Relaxed structures from a DFT study of these cases:
- an O vacancy with 2 N in place of 2 O beside it near the interface of amorphous HfO2 on amorphous InGaZn4O7
- an O vacancy near the interface of amorphous HfO2 on amorphous InGaZn4O7

They can include metastable forms and reference structures, such as a clean host or a free molecule. Learned potentials proposed many of the starting structures, and made any amorphous part.

A periodic cell (Ga11Hf40In11N2O154Zn44, charge -2), relaxed in r2SCAN:
262
Lattice="11 0 0 0 11 0 0 0 26.5684" pbc="T T T"
O 4.409 8.62 0.082
O 2.973 6.456 0.628
O 10.949 7.125 0.552
In 1.46 2.551 0.851
O 6.764 8.967 0.91
O 9.705 9.496 0.872
Zn 7.33 7.108 1.113
Zn 0.108 10.818 1.051
O 1.897 9.994 1.162
O 6.164 5.557 1.306
Zn 2.882 8.371 1.423
Zn 5.88 1.8 1.465
O 1.28 4.508 1.458
O 5.184 10.976 1.497
In 7.973 10.498 1.619
O 10.821 1.588 1.999
Zn 4.405 5.969 1.979
Zn 3.317 0.06 2.062
Zn 10.119 7.896 2.186
O 7.756 1.442 2.303
O 2.6 1.832 2.449
O 5.316 3.281 2.531
Zn 5.521 9.117 2.516
O 8.855 4.121 2.647
Zn 6.876 4.353 2.704
Ga 9.256 2.36 2.781
O 8.377 7.241 2.776
O 4.206 7.78 2.83
Zn 1.417 5.158 3.23
O 3.404 5.392 3.585
O 0.045 6.475 3.619
O 7.012 9.937 3.581
Zn 0.943 1.807 3.694
In 3.695 3.193 3.757
O 10.223 9.147 3.879
O 3.941 10.534 3.917
In 8.987 5.691 4.124
Zn 5.733 0.209 4.374
O 1.658 3.497 4.406
O 9.903 1.846 4.503
O 2.134 8.306 4.453
Zn 8.169 8.693 4.519
O 7.042 4.842 4.619
Ga 3.564 6.997 4.598
Ga 0.356 7.915 4.74
Zn 10.088 10.907 4.714
O 1.208 0.243 5.009
O 5.006 2.021 4.994
Ga 2.686 9.982 5.082
Zn 6.358 3.311 5.495
O 8.23 7.154 5.671
O 5.031 7.336 5.651
Zn 0.996 4.644 5.903
O 10.002 4.916 5.851
Zn 9.508 3.025 6.115
Zn 6.481 6.088 6.119
O 8.821 10.288 6.064
O 2.359 6.039 6.214
O 5.943 10.804 6.374
O 0.055 7.861 6.541
Ga 1.124 1.305 6.571
Zn 4.628 1.304 6.747
O 7.723 2.35 6.727
Zn 5.332 8.928 6.701
O 3.224 9.373 6.774
Ga 7.648 0.435 6.917
O 0.418 2.949 6.902
O 5.298 4.425 6.874
O 2.797 1.02 7.269
In 9.421 6.499 7.331
Zn 10.162 9.482 7.333
Zn 3.65 5.207 7.471
Zn 1.937 7.576 7.515
O 0.012 0.247 7.61
O 7.589 5.446 7.956
O 6.329 8.262 8.295
Ga 2.595 10.369 8.31
In 6.518 3.566 8.439
O 5.111 1.954 8.535
O 7.654 0.213 8.738
Zn 0.605 3.815 8.703
O 10.661 5.507 8.743
O 9.379 8.309 8.728
O 3.413 6.806 8.814
O 1.4 9.017 8.782
O 2.565 4.05 8.9
Zn 3.251 2.266 9.267
Zn 4.61 8.241 9.343
Ga 0.135 0.84 9.361
O 4.136 10.136 9.428
Zn 5.71 0.387 9.469
In 6.71 6.348 9.616
O 1.971 0.685 9.691
O 10.671 2.523 9.8
In 7.697 9.263 9.751
O 5.27 4.805 10.035
In 10.913 8.841 10.29
O 7.268 3.07 10.439
In 3.232 5.432 10.44
O 10.084 10.769 10.356
Ga 10.258 5.796 10.491
Zn 8.082 1.288 10.597
O 5.989 7.916 10.806
O 8.403 6.029 10.912
O 6.753 10.837 11.029
O 0.515 7.012 11.103
O 3.917 1.884 11.185
In 3.216 10.812 11.28
Zn 5.502 3.325 11.473
O 8.91 8.805 11.497
Zn 10.613 2.444 11.744
Zn 8.363 4.164 11.673
O 10.395 4.437 11.749
O 1.506 9.711 11.902
O 3.672 6.772 12.122
O 2.267 4.549 12.16
Zn 2.045 7.876 12.171
Zn 9.358 10.548 12.264
N 8.936 1.447 12.412
Zn 2.592 2.643 12.37
Zn 8.294 7.322 12.535
Ga 5.129 7.848 12.489
O 4.482 9.6 12.464
Zn 6.307 10.611 12.846
O 0.942 1.726 12.996
Zn 0.609 5.366 13.058
N 5.205 3.864 13.3
O 6.534 7.029 13.405
Zn 3.644 5.091 13.567
O 8.266 4.116 13.657
Zn 1.024 10.763 13.668
O 1.389 7.096 13.815
O 5.139 0.739 13.874
O 9.513 6.683 13.926
O 10.206 9.911 13.944
Ga 8.784 2.386 13.965
Zn 6.483 5.059 13.997
O 7.188 9.551 14.247
Zn 10.764 8.074 14.347
O 2.877 2.744 14.384
Zn 4.135 10.156 14.437
O 10.97 4.32 14.65
O 4.52 8.139 14.716
O 2.288 9.687 14.818
Hf 4.736 2.423 14.86
Hf 0.963 2.574 15.053
O 9.781 1.896 15.405
Hf 9.29 5.265 15.357
O 3.07 5.679 15.43
Hf 2.599 7.656 15.424
Hf 8.754 10.231 15.401
Hf 6.505 7.858 15.476
O 1.074 0.713 15.592
O 7.278 5.931 15.612
O 5.1 3.978 16.178
O 0.678 8.002 16.199
O 8.464 8.364 16.162
O 7.616 0.669 16.31
O 8.178 3.805 16.321
O 4.754 1.183 16.492
O 10.242 10.017 16.71
O 1.817 3.286 16.783
O 5.869 9.273 16.889
Hf 1.355 10.243 16.896
O 5.462 6.715 17.043
O 9.826 6.046 17.14
Hf 3.361 4.66 17.201
O 2.941 8.807 17.182
Hf 8.767 2.129 17.368
Hf 6.624 4.822 17.426
Hf 10.136 8.033 17.529
Hf 5.937 0.223 17.65
O 1.989 0.671 18.116
O 10.287 3.544 18.169
Hf 4.561 8.091 18.151
O 10.279 1.065 18.319
O 2.963 6.3 18.311
Hf 0.983 2.302 18.523
O 7.321 3.069 18.465
O 4.916 4.41 18.593
O 0.375 9.387 18.711
O 7.703 0.554 18.837
O 7.734 5.976 18.815
O 8.758 8.759 18.921
O 4.846 10.007 18.962
O 2.38 3.847 19.177
Hf 9.613 5.168 19.225
O 5.229 1.595 19.321
O 0.248 6.817 19.272
Hf 9.45 10.663 19.583
O 5.637 7.513 19.83
Hf 4.257 3.295 20.12
Hf 1.864 5.718 20.078
Hf 7.696 7.699 20.27
Hf 7.272 2.106 20.4
Hf 1.145 8.858 20.447
O 0.748 2.026 20.534
O 8.705 3.741 20.515
Hf 4.448 0.044 20.588
O 2.479 10.361 20.62
O 0.024 4.698 20.741
O 2.76 7.591 20.668
O 9.066 1.205 20.847
O 9.045 6.47 20.977
O 10.948 10.418 21.085
O 5.937 3.517 21.158
O 3.56 5.013 21.22
O 3.419 1.712 21.252
O 8.42 9.581 21.29
O 6.288 0.519 21.402
Hf 10.146 2.794 21.561
Hf 4.728 7.429 21.682
Hf 1.661 0.764 21.915
O 4.776 9.494 21.901
O 0.008 8.031 22.069
O 6.769 8.012 22.139
O 1.419 5.953 22.338
Hf 10.238 5.932 22.517
O 5.773 5.936 22.628
O 7.784 2.534 22.7
Hf 6.689 10.048 22.706
O 1.716 3.196 22.916
Hf 9.953 9.912 22.875
O 10.869 1.178 22.956
Hf 6.561 4.122 23.036
Hf 2.92 4.643 23.14
O 1.667 9.747 23.062
O 10.316 3.972 23.213
O 3.614 7.361 23.382
O 8.294 5.507 23.466
Hf 1.581 7.728 23.479
O 4.628 3.519 23.649
O 8.341 10.919 23.577
O 8.88 8.292 23.775
O 2.368 0.991 23.867
Hf 7.141 7.114 24.098
O 5.758 0.621 24.217
Hf 0.547 2.457 24.52
O 10.968 6.742 24.477
O 6.127 8.921 24.488
Hf 7.758 1.525 24.668
O 2.462 5.691 24.822
O 10.798 9.716 24.783
Hf 4.088 1.899 24.861
Zn 9.164 4.156 24.926
O 7.22 3.604 25.018
O 9.558 2.114 25.11
Hf 1.876 10.418 25.137
O 5.634 6.108 25.228
O 2.13 8.372 25.32
Hf 3.938 7.139 25.468
O 2.421 2.95 25.582
O 0.007 4.125 25.735
Hf 9.863 8.13 25.662
O 3.72 0.052 25.777
O 8.197 7.039 25.912
O 0.813 0.927 26.061
Hf 5.602 10.19 26.059
O 7.331 0.365 26.306
Zn 5.932 4.401 26.299
O 5.151 2.594 26.37
Hf 1.108 5.676 26.397

A periodic cell (Ga11Hf40In11N2O154Zn44, charge -2), relaxed in r2SCAN:
262
Lattice="11 0 0 0 11 0 0 0 26.5684" pbc="T T T"
O 4.385 8.587 0.142
O 10.939 7.097 0.557
O 2.936 6.459 0.678
In 1.447 2.501 0.84
O 6.766 8.942 0.919
O 9.71 9.475 0.874
Zn 7.343 7.083 1.113
Zn 0.142 10.766 1.057
O 6.169 5.529 1.313
Zn 5.899 1.764 1.429
O 1.863 9.947 1.446
O 1.267 4.461 1.477
Zn 2.86 8.346 1.472
O 5.165 10.951 1.516
In 7.984 10.482 1.596
O 10.845 1.556 2.022
Zn 4.43 6.007 1.979
Zn 3.32 0.044 2.139
Zn 10.153 7.912 2.183
O 7.798 1.422 2.307
O 2.62 1.844 2.458
Zn 5.535 9.115 2.516
O 5.392 3.229 2.553
O 8.893 4.111 2.679
Zn 6.917 4.351 2.702
Ga 9.291 2.347 2.784
O 8.418 7.238 2.77
O 4.229 7.785 2.885
Zn 1.471 5.174 3.213
O 3.454 5.399 3.596
O 0.113 6.511 3.639
O 7.04 9.943 3.578
Zn 0.982 1.831 3.706
In 3.737 3.199 3.727
O 10.249 9.18 3.906
O 3.978 10.586 3.996
In 9.029 5.717 4.124
Zn 5.783 0.213 4.395
O 1.718 3.515 4.418
O 9.96 1.876 4.516
O 2.181 8.364 4.541
Zn 8.213 8.743 4.529
O 7.079 4.886 4.614
Ga 3.591 7.015 4.636
Zn 10.148 10.941 4.749
Ga 0.399 7.96 4.76
O 5.044 2.056 5.005
O 1.258 0.293 5.069
Ga 2.734 10.032 5.163
Zn 6.383 3.356 5.484
O 8.277 7.202 5.66
O 5.047 7.389 5.7
Zn 1.05 4.699 5.891
O 10.047 4.97 5.852
Zn 9.568 3.073 6.118
Zn 6.521 6.155 6.104
O 8.864 10.365 6.092
O 2.395 6.104 6.18
O 6.001 10.829 6.384
Ga 1.176 1.366 6.622
O 0.089 7.945 6.564
Zn 4.673 1.3 6.74
O 7.776 2.412 6.699
O 5.335 4.509 6.837
Zn 5.314 8.956 6.83
O 0.482 3.028 6.899
O 3.28 9.484 6.87
Ga 7.678 0.5 6.951
O 2.849 1.113 7.333
In 9.458 6.591 7.333
Zn 10.211 9.589 7.389
Zn 3.722 5.35 7.468
Zn 1.995 7.691 7.531
O 0.027 0.372 7.656
O 7.61 5.566 7.936
In 6.532 3.709 8.423
O 6.28 8.343 8.406
O 5.203 2.047 8.45
Ga 2.671 10.461 8.47
Zn 0.674 3.929 8.702
O 10.69 5.6 8.73
O 3.456 6.923 8.739
O 9.341 8.397 8.716
O 7.684 0.311 8.766
O 1.401 9.133 8.778
O 2.626 4.202 8.869
Zn 3.287 2.391 9.174
Ga 0.243 0.962 9.422
Zn 5.696 0.598 9.601
In 6.801 6.5 9.629
O 4.188 10.237 9.596
Zn 4.586 8.308 9.652
O 2.062 0.8 9.76
O 10.811 2.654 9.828
In 7.673 9.412 9.845
O 5.329 4.995 9.976
O 7.32 3.217 10.35
In 10.885 8.921 10.255
O 10.163 10.844 10.31
In 3.292 5.594 10.426
Zn 8.156 1.412 10.507
Ga 10.316 5.895 10.492
O 8.473 6.065 10.905
O 6.25 8.065 10.919
O 4.067 2.158 10.972
O 0.573 7.142 11.029
O 6.771 0.032 11.095
Zn 5.582 3.482 11.389
In 3.396 0.074 11.522
O 8.981 8.928 11.502
O 3.765 7.387 11.552
Zn 8.515 4.149 11.706
Zn 10.729 2.582 11.828
O 10.542 4.575 11.754
O 1.647 9.956 11.966
Zn 2.058 8.092 12.098
N 9.052 1.67 12.224
O 2.467 4.766 12.195
Zn 9.455 10.753 12.211
Zn 2.843 2.78 12.409
Zn 8.307 7.42 12.494
Ga 5.212 8.073 12.573
O 4.778 9.865 12.659
Zn 6.432 0.033 13.033
O 1.142 1.92 12.998
Zn 0.703 5.462 13.072
N 5.231 3.927 13.232
O 3.897 1.088 13.413
O 6.569 7.08 13.398
O 8.256 4.085 13.647
O 1.455 7.202 13.703
Zn 1.063 10.91 13.678
Ga 8.024 2.124 13.773
Zn 3.668 5.004 13.828
Zn 6.542 5.116 13.892
O 9.533 6.704 13.873
O 10.245 9.994 13.857
Zn 10.749 8.144 14.255
O 7.134 9.633 14.299
O 2.951 3.194 14.545
O 4.507 8.134 14.625
Zn 4.136 10.353 14.581
Hf 4.828 2.368 14.686
O 0.014 4.368 14.666
O 2.264 9.809 14.906
Hf 1.099 2.71 15.004
O 9.267 1.589 15.196
Hf 9.267 5.242 15.271
Hf 8.75 10.397 15.313
Hf 2.592 7.746 15.366
O 3.049 5.774 15.529
Hf 6.521 7.863 15.483
O 0.927 0.867 15.605
O 7.248 5.921 15.599
O 4.861 0.704 15.977
O 0.631 8.006 16.091
O 8.454 8.385 16.087
O 5.048 3.787 16.169
O 8.195 3.841 16.335
O 7.567 0.441 16.601
O 10.214 10.039 16.617
Hf 1.282 10.264 16.831
O 1.795 3.303 16.866
O 5.379 6.56 17.033
O 5.827 9.099 16.97
O 9.807 6.042 17.108
Hf 8.743 2.093 17.185
Hf 3.353 4.621 17.201
O 2.883 8.722 17.179
Hf 6.584 4.743 17.381
Hf 10.049 8.047 17.386
Hf 5.848 0.055 17.652
O 1.92 0.659 18.082
O 10.257 3.515 18.088
Hf 4.46 7.912 18.175
O 10.122 1.035 18.321
O 7.211 2.791 18.329
O 2.978 6.215 18.415
Hf 0.894 2.272 18.527
O 4.887 4.289 18.587
O 0.312 9.344 18.615
O 7.68 5.823 18.782
O 8.749 8.614 18.918
O 4.713 9.856 18.962
O 7.441 0.191 19.061
O 5.059 1.465 19.221
Hf 9.577 5.111 19.174
O 2.314 3.764 19.262
O 0.291 6.792 19.378
Hf 9.33 10.574 19.549
O 5.605 7.395 19.84
Hf 4.188 3.198 20.115
Hf 1.835 5.634 20.139
Hf 7.193 1.947 20.285
Hf 7.645 7.629 20.279
O 8.63 3.608 20.374
Hf 1.032 8.722 20.351
O 0.615 1.959 20.536
O 2.373 10.265 20.564
Hf 4.337 10.927 20.56
O 2.701 7.538 20.722
O 8.961 1.083 20.847
O 10.924 4.63 20.758
O 8.97 6.369 20.964
O 10.855 10.296 21.041
O 5.899 3.356 21.141
O 3.317 1.618 21.211
O 3.586 4.98 21.239
O 8.335 9.475 21.297
O 6.138 0.485 21.444
Hf 9.982 2.708 21.566
Hf 4.678 7.32 21.676
Hf 1.566 0.669 21.842
O 4.695 9.394 21.896
O 10.946 7.946 22.07
O 6.697 7.938 22.161
O 1.39 5.879 22.352
Hf 10.211 5.855 22.484
O 7.879 2.501 22.702
O 5.759 5.835 22.659
Hf 6.588 9.994 22.699
Hf 9.872 9.827 22.838
O 10.823 1.103 22.953
O 1.737 3.213 22.962
Hf 6.548 4.018 22.988
O 1.62 9.697 23.022
O 10.3 3.892 23.215
Hf 2.956 4.635 23.175
O 3.575 7.23 23.387
Hf 1.549 7.681 23.44
O 8.28 5.439 23.469
O 4.626 3.439 23.646
O 8.27 10.839 23.569
O 2.337 0.957 23.802
O 8.834 8.216 23.778
Hf 7.098 7.037 24.094
O 5.719 0.564 24.246
Hf 0.534 2.427 24.48
O 10.969 6.694 24.489
O 6.057 8.856 24.508
Hf 7.759 1.464 24.66
O 10.757 9.653 24.747
Hf 4.053 1.839 24.856
Zn 9.135 4.096 24.909
O 2.469 5.624 24.894
O 7.173 3.533 24.997
Hf 1.821 10.392 25.022
O 9.541 2.056 25.127
O 5.588 6.08 25.265
O 2.135 8.369 25.277
Hf 3.899 7.125 25.492
O 2.39 2.876 25.585
Hf 9.844 8.068 25.64
O 10.983 4.073 25.747
O 3.656 10.983 25.766
O 8.178 6.976 25.913
O 0.805 0.854 26.06
Hf 5.558 10.148 26.064
O 7.284 0.352 26.326
Zn 5.893 4.363 26.279
O 5.089 2.567 26.384
Hf 1.077 5.625 26.407

A periodic cell (Ga11Hf40In11N2O154Zn44, charge -1, net moment 1 μB), relaxed in r2SCAN:
262
Lattice="11 0 0 0 11 0 0 0 26.5684" pbc="T T T"
O 4.407 8.627 0.093
O 2.964 6.472 0.635
O 10.947 7.136 0.558
In 1.458 2.561 0.839
O 6.765 8.977 0.909
O 9.703 9.509 0.881
Zn 0.112 10.825 1.041
Zn 7.327 7.116 1.11
O 1.888 10.002 1.217
O 6.161 5.562 1.309
Zn 2.872 8.381 1.414
Zn 5.879 1.811 1.453
O 1.283 4.515 1.462
O 5.181 10.987 1.502
In 7.969 10.514 1.607
O 10.822 1.599 2.002
Zn 4.402 5.986 1.971
Zn 3.315 0.074 2.066
Zn 10.118 7.913 2.185
O 7.759 1.453 2.304
O 2.599 1.852 2.447
O 5.327 3.281 2.547
Zn 5.519 9.137 2.501
O 8.853 4.131 2.667
Zn 6.877 4.366 2.707
Ga 9.259 2.37 2.778
O 8.377 7.255 2.784
O 4.211 7.796 2.836
Zn 1.421 5.172 3.228
O 3.407 5.413 3.596
O 0.048 6.482 3.635
O 7.01 9.952 3.581
Zn 0.946 1.824 3.689
In 3.692 3.208 3.748
O 10.225 9.158 3.891
O 3.938 10.555 3.928
In 8.982 5.707 4.13
Zn 5.729 0.22 4.374
O 1.664 3.51 4.417
O 9.907 1.858 4.505
O 2.138 8.32 4.483
Zn 8.165 8.702 4.506
O 7.033 4.863 4.627
Ga 3.584 7.034 4.578
Ga 0.356 7.925 4.748
Zn 10.091 10.921 4.711
O 1.213 0.267 5.018
O 4.996 2.039 5.003
Ga 2.687 10.003 5.092
Zn 6.343 3.332 5.494
O 8.219 7.173 5.678
O 5.018 7.357 5.678
Zn 0.984 4.661 5.908
O 9.988 4.931 5.859
Zn 9.501 3.04 6.11
Zn 6.472 6.108 6.126
O 8.822 10.321 6.066
O 2.333 6.046 6.252
O 5.943 10.825 6.379
O 0.04 7.879 6.547
Ga 1.122 1.325 6.577
Zn 4.619 1.316 6.749
O 7.714 2.377 6.721
Zn 5.322 8.953 6.726
O 3.232 9.419 6.788
Ga 7.646 0.464 6.913
O 0.409 2.966 6.905
O 5.285 4.446 6.88
O 2.791 1.062 7.295
In 9.403 6.519 7.336
Zn 10.153 9.503 7.333
Zn 3.642 5.233 7.486
Zn 1.924 7.585 7.526
O 0.025 0.257 7.616
O 7.559 5.483 7.981
O 6.316 8.292 8.326
Ga 2.589 10.393 8.33
O 5.109 1.976 8.533
In 6.489 3.607 8.455
O 7.659 0.244 8.729
Zn 0.603 3.837 8.705
O 10.642 5.521 8.739
O 9.37 8.327 8.725
O 3.417 6.835 8.835
O 1.401 9.028 8.78
O 2.561 4.079 8.918
Zn 3.237 2.284 9.259
Ga 0.137 0.855 9.367
Zn 4.599 8.274 9.391
O 4.132 10.167 9.446
Zn 5.712 0.408 9.459
In 6.687 6.39 9.649
O 1.968 0.696 9.709
O 10.677 2.539 9.793
In 7.705 9.291 9.756
O 5.26 4.834 10.041
In 10.915 8.857 10.287
O 10.076 10.775 10.339
O 7.24 3.086 10.439
In 3.23 5.469 10.458
Ga 10.246 5.815 10.488
Zn 8.07 1.306 10.589
O 5.965 7.952 10.849
O 8.393 6.047 10.909
O 6.758 10.836 11.002
O 0.511 7.027 11.088
O 3.897 1.928 11.173
In 3.234 10.847 11.313
Zn 5.48 3.333 11.493
O 8.917 8.82 11.498
Zn 10.61 2.462 11.74
Zn 8.351 4.178 11.666
O 10.38 4.452 11.737
O 1.51 9.734 11.882
O 3.671 6.83 12.134
O 2.244 4.597 12.158
Zn 2.029 7.905 12.168
Zn 9.379 10.569 12.26
N 8.941 1.465 12.38
Zn 2.565 2.691 12.351
Zn 8.297 7.341 12.539
O 4.488 9.694 12.539
Ga 5.11 7.926 12.567
Zn 6.349 10.608 12.833
O 0.942 1.727 12.976
Zn 0.562 5.402 13.068
N 5.154 3.933 13.299
O 6.548 7.053 13.407
O 8.232 4.114 13.642
Zn 3.615 5.162 13.568
O 5.309 0.923 13.715
Zn 1.048 10.768 13.668
O 1.385 7.123 13.809
Ga 8.759 2.387 13.942
O 9.541 6.659 13.895
O 10.221 9.927 13.937
Zn 6.473 5.095 13.974
O 7.199 9.573 14.263
O 2.868 2.724 14.353
Zn 10.744 8.083 14.362
O 10.937 4.286 14.63
Zn 4.254 10.366 14.633
O 4.575 8.202 14.703
Hf 4.738 2.449 14.809
O 2.361 9.762 14.801
Hf 0.969 2.572 15.043
O 9.723 1.825 15.375
Hf 9.284 5.264 15.358
O 3.091 5.733 15.437
Hf 2.637 7.738 15.373
Hf 8.777 10.274 15.398
Hf 6.538 7.864 15.489
O 1.042 0.723 15.596
O 7.278 5.925 15.611
O 8.513 8.368 16.119
O 4.656 0.822 16.233
O 5.084 3.873 16.222
O 0.704 8.063 16.174
O 7.567 0.666 16.315
O 8.182 3.8 16.311
O 10.234 10.046 16.735
O 1.829 3.306 16.763
Hf 1.37 10.26 16.898
O 5.428 6.668 17.019
O 5.934 9.206 16.952
O 9.848 6.059 17.117
Hf 3.361 4.695 17.198
O 2.968 8.811 17.154
Hf 8.744 2.113 17.351
Hf 6.625 4.815 17.431
Hf 10.162 8.044 17.517
Hf 5.888 0.168 17.613
O 1.984 0.698 18.115
O 10.281 3.559 18.139
Hf 4.537 8.024 18.167
O 10.258 1.087 18.324
O 2.984 6.323 18.348
O 7.297 3.049 18.445
Hf 0.966 2.325 18.52
O 4.912 4.43 18.596
O 0.411 9.384 18.694
O 7.671 0.523 18.825
O 7.737 5.961 18.787
O 8.781 8.74 18.915
O 4.807 9.973 18.944
O 5.169 1.576 19.231
O 2.365 3.869 19.166
Hf 9.617 5.173 19.211
O 0.249 6.814 19.269
Hf 9.432 10.662 19.565
O 5.641 7.491 19.835
Hf 4.241 3.295 20.103
Hf 1.854 5.72 20.1
Hf 7.695 7.711 20.272
Hf 7.263 2.091 20.366
Hf 1.135 8.861 20.448
O 0.719 2.041 20.528
O 8.692 3.733 20.481
Hf 4.421 0.04 20.554
O 2.459 10.37 20.616
O 0.004 4.705 20.748
O 2.751 7.597 20.689
O 9.043 1.195 20.835
O 9.025 6.465 20.973
O 5.924 3.487 21.143
O 10.925 10.415 21.072
O 3.404 1.717 21.223
O 3.554 5.001 21.223
O 8.396 9.58 21.273
O 6.256 0.531 21.374
Hf 10.107 2.793 21.564
Hf 4.724 7.43 21.685
Hf 1.645 0.782 21.898
O 4.762 9.497 21.881
O 6.758 8.021 22.144
O 10.996 8.022 22.067
O 1.416 5.948 22.341
Hf 10.227 5.936 22.513
O 5.774 5.932 22.629
O 7.812 2.544 22.686
Hf 6.662 10.064 22.69
O 1.713 3.194 22.91
Hf 9.943 9.911 22.869
O 10.858 1.178 22.954
Hf 6.558 4.114 23.015
O 1.64 9.748 23.049
Hf 2.917 4.638 23.146
O 10.314 3.973 23.216
O 3.613 7.364 23.385
O 8.292 5.509 23.467
Hf 1.578 7.727 23.473
O 4.628 3.517 23.642
O 8.326 10.917 23.563
O 2.374 0.992 23.846
O 8.881 8.288 23.771
Hf 7.137 7.118 24.094
O 5.75 0.629 24.207
Hf 0.537 2.468 24.511
O 10.971 6.747 24.485
O 6.115 8.929 24.484
Hf 7.759 1.526 24.657
O 2.462 5.699 24.828
O 10.784 9.729 24.783
Hf 4.084 1.901 24.857
Zn 9.155 4.16 24.921
O 7.206 3.602 25.001
O 9.552 2.117 25.114
Hf 1.865 10.429 25.105
O 5.63 6.121 25.235
O 2.131 8.391 25.312
Hf 3.934 7.151 25.468
O 2.413 2.957 25.567
O 0 4.129 25.741
Hf 9.861 8.135 25.658
O 3.709 0.053 25.774
O 8.193 7.048 25.913
O 0.816 0.933 26.058
Hf 5.593 10.195 26.052
O 7.317 0.379 26.302
Zn 5.925 4.41 26.286
O 5.134 2.608 26.375
Hf 1.101 5.683 26.394
